Relaxed crystal structures

Ti2Mn (Fd-3m), relaxed in r2SCAN:
{"group": "Fd-3m", "origin": 2, "cell": {"a": 11.447}, "sites": [["Ti", "16c", 0, 0, 0], ["Ti", "48f", 0.4358, 0.125, 0.125], ["Mn", "32e", 0.2118, 0.2118, 0.2118]]}

Ti2Mn (I4/mmm), relaxed in r2SCAN:
{"group": "I4/mmm", "cell": {"a": 3.016, "c": 9.712}, "sites": [["Mn", "2a", 0, 0, 0], ["Ti", "4e", 0, 0, 0.3549]]}
